Relaxed structures from a DFT study of the reaction C-H* + HfCl4 → C-HfCl3* + HCl (ligand exchange on a hydrogen-ended surface) on diamond(111), with one H on each top C atom

They can include metastable forms and reference structures, such as a clean host or a free molecule. Learned potentials proposed many of the starting structures, and made any amorphous part.

A slab (C96H32), relaxed in r2SCAN+rVV10 with the first 48 atoms held:
128
Lattice="10.0616 0 0 -5.0308 8.7136 0 0 0 25" pbc="T T F"
H 1.258 0.726 6
H 3.773 0.726 6
H 6.288 0.726 6
H 8.804 0.726 6
H 0 2.905 6
H 2.515 2.905 6
H 5.031 2.905 6
H 7.546 2.905 6
H -1.258 5.083 6
H 1.258 5.083 6
H 3.773 5.083 6
H 6.288 5.083 6
H -2.515 7.261 6
H 0 7.261 6
H 2.515 7.261 6
H 5.031 7.261 6
C 1.258 0.726 7.101
C 3.773 0.726 7.101
C 6.288 0.726 7.101
C 8.804 0.726 7.101
C 0 2.905 7.101
C 2.515 2.905 7.101
C 5.031 2.905 7.101
C 7.546 2.905 7.101
C -1.258 5.083 7.101
C 1.258 5.083 7.101
C 3.773 5.083 7.101
C 6.288 5.083 7.101
C -2.515 7.261 7.101
C 0 7.261 7.101
C 2.515 7.261 7.101
C 5.031 7.261 7.101
C 0 0 7.615
C 2.515 0 7.615
C 5.031 0 7.615
C 7.546 0 7.615
C -1.258 2.178 7.615
C 1.258 2.178 7.615
C 3.773 2.178 7.615
C 6.288 2.178 7.615
C -2.515 4.357 7.615
C 0 4.357 7.615
C 2.515 4.357 7.615
C 5.031 4.357 7.615
C -3.773 6.535 7.615
C -1.258 6.535 7.615
C 1.258 6.535 7.615
C 3.773 6.535 7.615
C 0 0 9.155
C 2.515 0 9.155
C 5.031 0 9.155
C 7.546 0 9.155
C -1.258 2.178 9.155
C 1.258 2.178 9.155
C 3.773 2.179 9.155
C 6.288 2.178 9.155
C -2.516 4.357 9.155
C 0 4.357 9.155
C 2.515 4.357 9.155
C 5.031 4.357 9.155
C -3.773 6.535 9.155
C -1.258 6.535 9.155
C 1.258 6.535 9.155
C 3.773 6.535 9.155
C 0 1.452 9.667
C 2.515 1.453 9.667
C 5.031 1.452 9.667
C 7.546 1.452 9.667
C -1.258 3.631 9.667
C 1.258 3.631 9.667
C 3.773 3.631 9.667
C 6.288 3.631 9.667
C -2.515 5.809 9.667
C 0 5.809 9.667
C 2.515 5.809 9.667
C 5.031 5.809 9.667
C -3.773 7.988 9.667
C -1.258 7.988 9.667
C 1.258 7.987 9.667
C 3.773 7.987 9.668
C 0 1.452 11.215
C 2.515 1.452 11.215
C 5.031 1.452 11.215
C 7.546 1.452 11.215
C -1.258 3.631 11.215
C 1.257 3.631 11.215
C 3.773 3.631 11.215
C 6.288 3.631 11.215
C -2.516 5.809 11.215
C 0 5.809 11.215
C 2.515 5.809 11.215
C 5.031 5.809 11.215
C -3.773 7.988 11.215
C -1.258 7.988 11.215
C 1.258 7.987 11.215
C 3.773 7.988 11.215
C 1.257 0.726 11.702
C 3.773 0.726 11.702
C 6.289 0.726 11.702
C 8.804 0.726 11.702
C 0 2.904 11.702
C 2.515 2.905 11.702
C 5.031 2.905 11.702
C 7.546 2.905 11.702
C -1.258 5.083 11.702
C 1.258 5.083 11.702
C 3.773 5.083 11.702
C 6.289 5.083 11.702
C -2.516 7.261 11.702
C 0 7.262 11.702
C 2.515 7.261 11.702
C 5.031 7.262 11.702
H 1.257 0.727 12.806
H 3.773 0.726 12.806
H 6.289 0.725 12.806
H 8.802 0.725 12.806
H -0.001 2.905 12.806
H 2.516 2.905 12.806
H 5.031 2.905 12.806
H 7.547 2.906 12.806
H -1.258 5.084 12.806
H 1.257 5.082 12.806
H 3.773 5.082 12.806
H 6.288 5.083 12.806
H -2.516 7.261 12.806
H 0 7.261 12.806
H 2.515 7.261 12.806
H 5.031 7.262 12.806

A slab (C96Cl4H32Hf), relaxed in r2SCAN+rVV10 with the first 48 atoms held:
133
Lattice="10.0616 0 0 -5.0308 8.7136 0 0 0 25" pbc="T T F"
H 1.258 0.726 6
H 3.773 0.726 6
H 6.288 0.726 6
H 8.804 0.726 6
H 0 2.905 6
H 2.515 2.905 6
H 5.031 2.905 6
H 7.546 2.905 6
H -1.258 5.083 6
H 1.258 5.083 6
H 3.773 5.083 6
H 6.288 5.083 6
H -2.515 7.261 6
H 0 7.261 6
H 2.515 7.261 6
H 5.031 7.261 6
C 1.258 0.726 7.101
C 3.773 0.726 7.101
C 6.288 0.726 7.101
C 8.804 0.726 7.101
C 0 2.905 7.101
C 2.515 2.905 7.101
C 5.031 2.905 7.101
C 7.546 2.905 7.101
C -1.258 5.083 7.101
C 1.258 5.083 7.101
C 3.773 5.083 7.101
C 6.288 5.083 7.101
C -2.515 7.261 7.101
C 0 7.261 7.101
C 2.515 7.261 7.101
C 5.031 7.261 7.101
C 0 0 7.615
C 2.515 0 7.615
C 5.031 0 7.615
C 7.546 0 7.615
C -1.258 2.178 7.615
C 1.258 2.178 7.615
C 3.773 2.178 7.615
C 6.288 2.178 7.615
C -2.515 4.357 7.615
C 0 4.357 7.615
C 2.515 4.357 7.615
C 5.031 4.357 7.615
C -3.773 6.535 7.615
C -1.258 6.535 7.615
C 1.258 6.535 7.615
C 3.773 6.535 7.615
C 0 0 9.155
C 2.515 0 9.155
C 5.03 0 9.155
C 7.546 0 9.155
C -1.258 2.178 9.155
C 1.258 2.178 9.155
C 3.773 2.178 9.155
C 6.288 2.178 9.155
C -2.516 4.357 9.155
C 0 4.357 9.155
C 2.515 4.357 9.155
C 5.031 4.357 9.155
C -3.773 6.535 9.155
C -1.258 6.535 9.155
C 1.258 6.535 9.155
C 3.773 6.535 9.155
C 0 1.452 9.668
C 2.515 1.452 9.667
C 5.031 1.452 9.668
C 7.546 1.452 9.668
C -1.258 3.631 9.668
C 1.257 3.631 9.667
C 3.773 3.631 9.667
C 6.288 3.631 9.668
C -2.515 5.809 9.668
C 0 5.809 9.667
C 2.515 5.809 9.667
C 5.031 5.809 9.667
C -3.773 7.988 9.667
C -1.258 7.988 9.667
C 1.258 7.988 9.666
C 3.773 7.987 9.668
C 0 1.452 11.216
C 2.515 1.452 11.215
C 5.031 1.452 11.216
C 7.546 1.452 11.215
C -1.258 3.631 11.216
C 1.257 3.63 11.215
C 3.773 3.63 11.215
C 6.288 3.631 11.216
C -2.516 5.809 11.216
C 0 5.809 11.213
C 2.515 5.809 11.214
C 5.031 5.809 11.214
C -3.773 7.988 11.215
C -1.258 7.988 11.214
C 1.257 7.988 11.213
C 3.773 7.987 11.215
C 1.257 0.726 11.702
C 3.773 0.726 11.703
C 6.289 0.726 11.702
C 8.804 0.726 11.702
C 0 2.904 11.703
C 2.515 2.905 11.702
C 5.031 2.905 11.703
C 7.546 2.905 11.703
C -1.258 5.083 11.702
C 1.257 5.083 11.7
C 3.773 5.083 11.701
C 6.288 5.083 11.702
C -2.515 7.261 11.702
C 0 7.262 11.7
C 2.515 7.261 11.699
C 5.031 7.261 11.702
H 1.257 0.726 12.807
H 3.773 0.725 12.807
H 6.289 0.723 12.807
H 8.802 0.726 12.806
H 0 2.905 12.807
H 2.516 2.904 12.805
H 5.03 2.906 12.807
H 7.547 2.905 12.807
H -1.256 5.085 12.807
H 1.255 5.082 12.805
H 3.776 5.083 12.805
H 6.287 5.083 12.807
H -2.514 7.262 12.807
H -0.001 7.262 12.802
H 2.513 7.261 12.805
H 5.033 7.26 12.805
Cl 2.661 4.265 15.508
Cl 3.83 7.862 15.513
Cl 0.139 7.068 15.66
Hf 2.244 6.387 16.298
Cl 2.352 6.348 18.594

A slab (C96Cl4H32Hf), relaxed in r2SCAN+rVV10 with the first 48 atoms held:
133
Lattice="10.0616 0 0 -5.0308 8.7136 0 0 0 25" pbc="T T F"
H 1.258 0.726 6
H 3.773 0.726 6
H 6.288 0.726 6
H 8.804 0.726 6
H 0 2.905 6
H 2.515 2.905 6
H 5.031 2.905 6
H 7.546 2.905 6
H -1.258 5.083 6
H 1.258 5.083 6
H 3.773 5.083 6
H 6.288 5.083 6
H -2.515 7.261 6
H 0 7.261 6
H 2.515 7.261 6
H 5.031 7.261 6
C 1.258 0.726 7.101
C 3.773 0.726 7.101
C 6.288 0.726 7.101
C 8.804 0.726 7.101
C 0 2.905 7.101
C 2.515 2.905 7.101
C 5.031 2.905 7.101
C 7.546 2.905 7.101
C -1.258 5.083 7.101
C 1.258 5.083 7.101
C 3.773 5.083 7.101
C 6.288 5.083 7.101
C -2.515 7.261 7.101
C 0 7.261 7.101
C 2.515 7.261 7.101
C 5.031 7.261 7.101
C 0 0 7.615
C 2.515 0 7.615
C 5.031 0 7.615
C 7.546 0 7.615
C -1.258 2.178 7.615
C 1.258 2.178 7.615
C 3.773 2.178 7.615
C 6.288 2.178 7.615
C -2.515 4.357 7.615
C 0 4.357 7.615
C 2.515 4.357 7.615
C 5.031 4.357 7.615
C -3.773 6.535 7.615
C -1.258 6.535 7.615
C 1.258 6.535 7.615
C 3.773 6.535 7.615
C 0 0 9.155
C 2.515 0 9.155
C 5.031 0 9.155
C 7.546 0 9.155
C -1.258 2.178 9.155
C 1.258 2.178 9.155
C 3.773 2.178 9.155
C 6.289 2.178 9.155
C -2.515 4.357 9.155
C 0 4.357 9.155
C 2.515 4.357 9.155
C 5.031 4.357 9.155
C -3.773 6.535 9.155
C -1.258 6.535 9.155
C 1.258 6.535 9.155
C 3.773 6.535 9.155
C 0 1.452 9.668
C 2.516 1.452 9.667
C 5.031 1.452 9.668
C 7.546 1.452 9.668
C -1.258 3.631 9.668
C 1.258 3.631 9.667
C 3.773 3.63 9.667
C 6.289 3.631 9.668
C -2.515 5.809 9.668
C 0 5.809 9.667
C 2.515 5.809 9.666
C 5.031 5.809 9.667
C -3.773 7.987 9.668
C -1.258 7.988 9.667
C 1.258 7.988 9.667
C 3.773 7.988 9.667
C 0 1.452 11.215
C 2.516 1.452 11.215
C 5.031 1.452 11.216
C 7.546 1.452 11.216
C -1.258 3.631 11.215
C 1.258 3.63 11.215
C 3.773 3.63 11.213
C 6.288 3.631 11.216
C -2.515 5.809 11.216
C 0 5.809 11.215
C 2.515 5.809 11.213
C 5.031 5.809 11.215
C -3.773 7.988 11.216
C -1.258 7.988 11.214
C 1.258 7.988 11.215
C 3.773 7.988 11.215
C 1.258 0.726 11.703
C 3.773 0.726 11.702
C 6.289 0.726 11.703
C 8.804 0.726 11.703
C 0 2.904 11.702
C 2.516 2.904 11.701
C 5.031 2.905 11.702
C 7.546 2.905 11.703
C -1.257 5.083 11.703
C 1.258 5.083 11.7
C 3.772 5.083 11.699
C 6.288 5.083 11.704
C -2.515 7.262 11.702
C 0 7.262 11.701
C 2.516 7.261 11.701
C 5.031 7.261 11.703
H 1.258 0.728 12.807
H 3.773 0.725 12.806
H 6.289 0.725 12.807
H 8.805 0.727 12.808
H -0.001 2.904 12.805
H 2.519 2.903 12.804
H 5.029 2.906 12.807
H 7.547 2.905 12.807
H -1.256 5.082 12.808
H 1.256 5.084 12.806
H 3.772 5.081 12.802
H 6.287 5.083 12.808
H -2.512 7.264 12.806
H -0.003 7.263 12.804
H 2.518 7.262 12.804
H 5.03 7.261 12.807
Cl 1.307 3.342 15.5
Cl 1.306 7.114 15.525
Cl 4.584 5.234 15.559
Hf 2.391 5.223 16.265
Cl 2.354 5.21 18.564

A slab (C96Cl4H32Hf), relaxed in r2SCAN+rVV10 with the first 48 atoms held:
133
Lattice="10.0616 0 0 -5.0308 8.7136 0 0 0 25" pbc="T T F"
H 1.258 0.726 6
H 3.773 0.726 6
H 6.288 0.726 6
H 8.804 0.726 6
H 0 2.904 6
H 2.515 2.904 6
H 5.031 2.904 6
H 7.546 2.904 6
H -1.258 5.083 6
H 1.258 5.083 6
H 3.773 5.083 6
H 6.288 5.083 6
H -2.515 7.261 6
H 0 7.261 6
H 2.515 7.261 6
H 5.031 7.261 6
C 1.258 0.726 7.101
C 3.773 0.726 7.101
C 6.288 0.726 7.101
C 8.804 0.726 7.101
C 0 2.904 7.101
C 2.515 2.904 7.101
C 5.031 2.904 7.101
C 7.546 2.904 7.101
C -1.258 5.083 7.101
C 1.258 5.083 7.101
C 3.773 5.083 7.101
C 6.288 5.083 7.101
C -2.515 7.261 7.101
C 0 7.261 7.101
C 2.515 7.261 7.101
C 5.031 7.261 7.101
C 0 0 7.614
C 2.515 0 7.614
C 5.031 0 7.614
C 7.546 0 7.614
C -1.258 2.178 7.614
C 1.258 2.178 7.614
C 3.773 2.178 7.614
C 6.288 2.178 7.614
C -2.515 4.357 7.614
C 0 4.357 7.614
C 2.515 4.357 7.614
C 5.031 4.357 7.614
C -3.773 6.535 7.614
C -1.258 6.535 7.614
C 1.258 6.535 7.614
C 3.773 6.535 7.614
C 0 0 9.154
C 2.515 0 9.155
C 5.031 0 9.155
C 7.546 0 9.155
C -1.258 2.178 9.154
C 1.258 2.178 9.154
C 3.773 2.178 9.155
C 6.288 2.178 9.155
C -2.516 4.357 9.155
C 0 4.357 9.155
C 2.515 4.357 9.155
C 5.031 4.357 9.155
C -3.773 6.535 9.155
C -1.258 6.535 9.155
C 1.258 6.535 9.155
C 3.773 6.535 9.155
C 0 1.452 9.666
C 2.515 1.452 9.666
C 5.031 1.452 9.667
C 7.546 1.452 9.667
C -1.258 3.631 9.667
C 1.257 3.631 9.667
C 3.773 3.631 9.667
C 6.288 3.631 9.667
C -2.515 5.809 9.667
C 0 5.809 9.667
C 2.515 5.809 9.668
C 5.031 5.809 9.667
C -3.773 7.988 9.667
C -1.258 7.987 9.667
C 1.258 7.987 9.667
C 3.773 7.987 9.667
C 0 1.452 11.213
C 2.515 1.453 11.214
C 5.031 1.452 11.215
C 7.546 1.452 11.214
C -1.258 3.631 11.214
C 1.257 3.631 11.214
C 3.773 3.63 11.214
C 6.288 3.631 11.215
C -2.516 5.809 11.216
C 0 5.809 11.215
C 2.515 5.809 11.215
C 5.031 5.809 11.215
C -3.773 7.987 11.215
C -1.258 7.988 11.215
C 1.258 7.987 11.215
C 3.773 7.987 11.213
C 1.257 0.727 11.699
C 3.773 0.726 11.702
C 6.289 0.726 11.702
C 8.804 0.725 11.699
C -0.001 2.904 11.699
C 2.516 2.904 11.701
C 5.031 2.905 11.702
C 7.546 2.905 11.701
C -1.258 5.083 11.702
C 1.257 5.083 11.702
C 3.773 5.083 11.702
C 6.288 5.083 11.702
C -2.516 7.261 11.703
C 0 7.261 11.703
C 2.516 7.261 11.702
C 5.03 7.261 11.701
H 1.259 0.728 12.804
H 3.771 0.726 12.807
H 6.29 0.725 12.807
H 8.803 0.723 12.804
H -0.003 2.905 12.804
H 2.517 2.903 12.805
H 5.031 2.905 12.807
H 7.547 2.907 12.805
H -1.257 5.082 12.807
H 1.257 5.082 12.807
H 3.773 5.082 12.807
H 6.288 5.083 12.807
H -2.516 7.262 12.807
H 0 7.261 12.807
H 2.517 7.262 12.807
H 5.029 7.261 12.805
Cl 7.898 1.643 15.536
Cl 1.269 3.22 15.538
Cl -4.112 8.172 15.534
Hf 0.008 1.439 16.275
Cl 0.008 1.436 18.574

A slab (C96Cl3H31Hf), relaxed in r2SCAN+rVV10 with the first 48 atoms held:
131
Lattice="10.0616 0 0 -5.0308 8.7136 0 0 0 25" pbc="T T F"
H 1.258 0.726 6
H 3.773 0.726 6
H 6.288 0.726 6
H 8.804 0.726 6
H 0 2.905 6
H 2.515 2.905 6
H 5.031 2.905 6
H 7.546 2.905 6
H -1.258 5.083 6
H 1.258 5.083 6
H 3.773 5.083 6
H 6.288 5.083 6
H -2.515 7.261 6
H 0 7.261 6
H 2.515 7.261 6
H 5.031 7.261 6
C 1.258 0.726 7.101
C 3.773 0.726 7.101
C 6.288 0.726 7.101
C 8.804 0.726 7.101
C 0 2.905 7.101
C 2.515 2.905 7.101
C 5.031 2.905 7.101
C 7.546 2.905 7.101
C -1.258 5.083 7.101
C 1.258 5.083 7.101
C 3.773 5.083 7.101
C 6.288 5.083 7.101
C -2.515 7.261 7.101
C 0 7.261 7.101
C 2.515 7.261 7.101
C 5.031 7.261 7.101
C 0 0 7.615
C 2.515 0 7.615
C 5.031 0 7.615
C 7.546 0 7.615
C -1.258 2.178 7.615
C 1.258 2.178 7.615
C 3.773 2.178 7.615
C 6.288 2.178 7.615
C -2.515 4.357 7.615
C 0 4.357 7.615
C 2.515 4.357 7.615
C 5.031 4.357 7.615
C -3.773 6.535 7.615
C -1.258 6.535 7.615
C 1.258 6.535 7.615
C 3.773 6.535 7.615
C 0.001 0.001 9.158
C 2.514 0.001 9.158
C 5.031 0 9.154
C 7.546 0 9.155
C -1.257 2.178 9.156
C 1.258 2.177 9.158
C 3.772 2.178 9.156
C 6.288 2.179 9.153
C -2.516 4.357 9.153
C 0 4.357 9.155
C 2.515 4.357 9.155
C 5.031 4.357 9.153
C -3.773 6.537 9.156
C -1.258 6.535 9.155
C 1.258 6.535 9.155
C 3.773 6.535 9.155
C 0.003 1.45 9.674
C 2.512 1.451 9.674
C 5.031 1.453 9.665
C 7.546 1.452 9.665
C -1.259 3.631 9.665
C 1.258 3.631 9.668
C 3.774 3.631 9.665
C 6.288 3.631 9.666
C -2.515 5.808 9.664
C 0 5.809 9.667
C 2.515 5.809 9.668
C 5.031 5.808 9.664
C -3.773 7.991 9.673
C -1.258 7.988 9.668
C 1.258 7.987 9.667
C 3.773 7.988 9.668
C 0.003 1.45 11.23
C 2.512 1.451 11.23
C 5.034 1.454 11.209
C 7.543 1.454 11.209
C -1.26 3.633 11.208
C 1.257 3.632 11.215
C 3.776 3.632 11.209
C 6.288 3.631 11.213
C -2.515 5.806 11.209
C 0 5.809 11.214
C 2.515 5.809 11.215
C 5.03 5.806 11.209
C -3.773 7.991 11.229
C -1.256 7.987 11.215
C 1.258 7.987 11.215
C 3.772 7.987 11.215
C 3.779 0.729 11.696
C 6.288 0.726 11.7
C 8.798 0.729 11.696
C -0.006 2.909 11.696
C 2.521 2.909 11.697
C 5.032 2.905 11.699
C 7.546 2.905 11.699
C -1.258 5.083 11.7
C 1.258 5.084 11.704
C 3.773 5.083 11.7
C 6.288 5.082 11.699
C -2.515 7.255 11.696
C 0.001 7.261 11.704
C 2.514 7.261 11.704
C 5.03 7.255 11.695
C 1.257 0.726 11.774
H 3.815 0.731 12.799
H 6.289 0.728 12.804
H 8.762 0.73 12.8
H -0.025 2.939 12.799
H 2.54 2.939 12.8
H 5.03 2.904 12.803
H 7.549 2.905 12.803
H -1.26 5.082 12.804
H 1.257 5.084 12.807
H 3.776 5.081 12.804
H 6.288 5.084 12.803
H -2.499 7.224 12.799
H 5.014 7.223 12.798
H 0.001 7.26 12.807
H 2.514 7.26 12.807
Hf 1.254 0.705 14.094
Cl 1.234 2.79 15.115
Cl -1.957 8.397 15.115
Cl 4.486 8.361 15.115

A slab (C96Cl3H31Hf), relaxed in r2SCAN+rVV10 with the first 48 atoms held:
131
Lattice="10.0616 0 0 -5.0308 8.7136 0 0 0 25" pbc="T T F"
H 1.258 0.726 6
H 3.773 0.726 6
H 6.288 0.726 6
H 8.804 0.726 6
H 0 2.904 6
H 2.515 2.904 6
H 5.031 2.904 6
H 7.546 2.904 6
H -1.258 5.083 6
H 1.258 5.083 6
H 3.773 5.083 6
H 6.288 5.083 6
H -2.515 7.261 6
H 0 7.261 6
H 2.515 7.261 6
H 5.031 7.261 6
C 1.258 0.726 7.101
C 3.773 0.726 7.101
C 6.288 0.726 7.101
C 8.804 0.726 7.101
C 0 2.904 7.101
C 2.515 2.904 7.101
C 5.031 2.904 7.101
C 7.546 2.904 7.101
C -1.258 5.083 7.101
C 1.258 5.083 7.101
C 3.773 5.083 7.101
C 6.288 5.083 7.101
C -2.515 7.261 7.101
C 0 7.261 7.101
C 2.515 7.261 7.101
C 5.031 7.261 7.101
C 0 0 7.614
C 2.515 0 7.614
C 5.031 0 7.614
C 7.546 0 7.614
C -1.258 2.178 7.614
C 1.258 2.178 7.614
C 3.773 2.178 7.614
C 6.288 2.178 7.614
C -2.515 4.357 7.614
C 0 4.357 7.614
C 2.515 4.357 7.614
C 5.031 4.357 7.614
C -3.773 6.535 7.614
C -1.258 6.535 7.614
C 1.258 6.535 7.614
C 3.773 6.535 7.614
C 0.001 0.001 9.158
C 2.514 0.001 9.158
C 5.031 0 9.153
C 7.546 0 9.153
C -1.257 2.178 9.157
C 1.258 2.177 9.158
C 3.772 2.178 9.157
C 6.288 2.179 9.153
C -2.516 4.356 9.153
C 0 4.357 9.153
C 2.516 4.357 9.153
C 5.031 4.357 9.153
C -3.773 6.536 9.157
C -1.258 6.535 9.153
C 1.258 6.535 9.154
C 3.773 6.535 9.153
C 0.003 1.45 9.676
C 2.512 1.45 9.676
C 5.031 1.452 9.665
C 7.546 1.452 9.665
C -1.258 3.631 9.665
C 1.258 3.631 9.664
C 3.773 3.631 9.665
C 6.289 3.631 9.667
C -2.515 5.808 9.665
C 0 5.809 9.666
C 2.515 5.809 9.666
C 5.031 5.808 9.665
C -3.773 7.991 9.675
C -1.257 7.987 9.664
C 1.258 7.987 9.666
C 3.773 7.987 9.664
C 0.003 1.45 11.235
C 2.512 1.45 11.235
C 5.033 1.453 11.21
C 7.543 1.453 11.21
C -1.26 3.633 11.21
C 1.258 3.634 11.206
C 3.775 3.633 11.21
C 6.288 3.631 11.214
C -2.515 5.806 11.21
C 0 5.809 11.213
C 2.515 5.809 11.213
C 5.03 5.806 11.21
C -3.773 7.991 11.235
C -1.255 7.986 11.206
C 1.258 7.987 11.213
C 3.77 7.986 11.206
C 3.78 0.722 11.695
C 6.288 0.726 11.7
C 8.797 0.722 11.695
C 0 2.912 11.695
C 2.516 2.912 11.695
C 5.031 2.904 11.702
C 7.546 2.904 11.702
C -1.258 5.083 11.7
C 1.258 5.084 11.699
C 3.773 5.083 11.7
C 6.289 5.083 11.702
C -2.509 7.257 11.695
C 0.001 7.261 11.699
C 2.515 7.261 11.699
C 5.024 7.257 11.695
C 1.258 0.726 11.78
H 3.818 0.706 12.798
H 6.289 0.729 12.804
H 8.759 0.706 12.798
H 5.029 2.903 12.805
H 7.548 2.903 12.805
H -0.005 2.953 12.798
H 2.521 2.953 12.798
H -1.26 5.082 12.804
H 1.258 5.08 12.803
H 3.775 5.081 12.804
H 6.288 5.085 12.805
H -2.476 7.233 12.799
H 4.991 7.232 12.798
H -0.002 7.263 12.803
H 2.518 7.263 12.803
Hf 1.254 0.722 14.096
Cl -0.555 1.769 15.11
Cl 3.063 1.766 15.11
Cl -3.777 7.346 15.11

A slab (C96Cl3H31Hf), relaxed in r2SCAN+rVV10 with the first 48 atoms held:
131
Lattice="10.0616 0 0 -5.0308 8.7136 0 0 0 25" pbc="T T F"
H 1.258 0.726 6
H 3.773 0.726 6
H 6.288 0.726 6
H 8.804 0.726 6
H 0 2.905 6
H 2.515 2.905 6
H 5.031 2.905 6
H 7.546 2.905 6
H -1.258 5.083 6
H 1.258 5.083 6
H 3.773 5.083 6
H 6.288 5.083 6
H -2.515 7.261 6
H 0 7.261 6
H 2.515 7.261 6
H 5.031 7.261 6
C 1.258 0.726 7.101
C 3.773 0.726 7.101
C 6.288 0.726 7.101
C 8.804 0.726 7.101
C 0 2.905 7.101
C 2.515 2.905 7.101
C 5.031 2.905 7.101
C 7.546 2.905 7.101
C -1.258 5.083 7.101
C 1.258 5.083 7.101
C 3.773 5.083 7.101
C 6.288 5.083 7.101
C -2.515 7.261 7.101
C 0 7.261 7.101
C 2.515 7.261 7.101
C 5.031 7.261 7.101
C 0 0 7.615
C 2.515 0 7.615
C 5.031 0 7.615
C 7.546 0 7.615
C -1.258 2.178 7.615
C 1.258 2.178 7.615
C 3.773 2.178 7.615
C 6.288 2.178 7.615
C -2.515 4.357 7.615
C 0 4.357 7.615
C 2.515 4.357 7.615
C 5.031 4.357 7.615
C -3.773 6.535 7.615
C -1.258 6.535 7.615
C 1.258 6.535 7.615
C 3.773 6.535 7.615
C 0.001 0.001 9.158
C 2.514 0.001 9.158
C 5.031 0 9.153
C 7.546 0 9.153
C -1.257 2.178 9.158
C 1.258 2.177 9.159
C 3.772 2.178 9.158
C 6.289 2.179 9.154
C -2.516 4.357 9.154
C 0 4.357 9.153
C 2.516 4.357 9.153
C 5.031 4.357 9.154
C -3.773 6.537 9.157
C -1.258 6.535 9.153
C 1.258 6.535 9.154
C 3.773 6.535 9.153
C 0.004 1.45 9.676
C 2.512 1.45 9.676
C 5.031 1.452 9.666
C 7.546 1.453 9.666
C -1.258 3.631 9.666
C 1.258 3.631 9.664
C 3.774 3.631 9.666
C 6.289 3.631 9.667
C -2.515 5.809 9.666
C 0 5.809 9.666
C 2.515 5.809 9.666
C 5.031 5.809 9.666
C -3.773 7.991 9.675
C -1.257 7.987 9.664
C 1.258 7.987 9.666
C 3.773 7.987 9.664
C 0.003 1.45 11.236
C 2.512 1.45 11.236
C 5.034 1.453 11.211
C 7.543 1.453 11.211
C -1.26 3.633 11.211
C 1.258 3.634 11.207
C 3.775 3.633 11.211
C 6.288 3.631 11.215
C -2.515 5.807 11.211
C 0 5.809 11.213
C 2.515 5.809 11.213
C 5.03 5.807 11.211
C -3.773 7.991 11.234
C -1.255 7.986 11.206
C 1.258 7.987 11.213
C 3.77 7.986 11.207
C 3.78 0.722 11.695
C 6.289 0.726 11.701
C 8.797 0.722 11.696
C -0.001 2.912 11.696
C 2.516 2.912 11.696
C 5.031 2.904 11.702
C 7.546 2.904 11.702
C -1.258 5.083 11.701
C 1.258 5.084 11.7
C 3.773 5.083 11.701
C 6.289 5.083 11.702
C -2.509 7.258 11.695
C 0.001 7.261 11.699
C 2.515 7.261 11.699
C 5.024 7.258 11.695
C 1.258 0.725 11.781
H 3.818 0.706 12.799
H 6.288 0.729 12.805
H 8.759 0.706 12.799
H 5.029 2.903 12.805
H 7.548 2.903 12.805
H -0.007 2.953 12.799
H 2.522 2.953 12.799
H -1.26 5.082 12.805
H 1.258 5.08 12.804
H 3.775 5.082 12.805
H 6.288 5.085 12.805
H -2.476 7.234 12.799
H 4.992 7.234 12.799
H -0.003 7.263 12.804
H 2.518 7.263 12.804
Hf 1.263 0.714 14.095
Cl -0.545 1.764 15.107
Cl 3.069 1.766 15.107
Cl -3.768 7.339 15.113
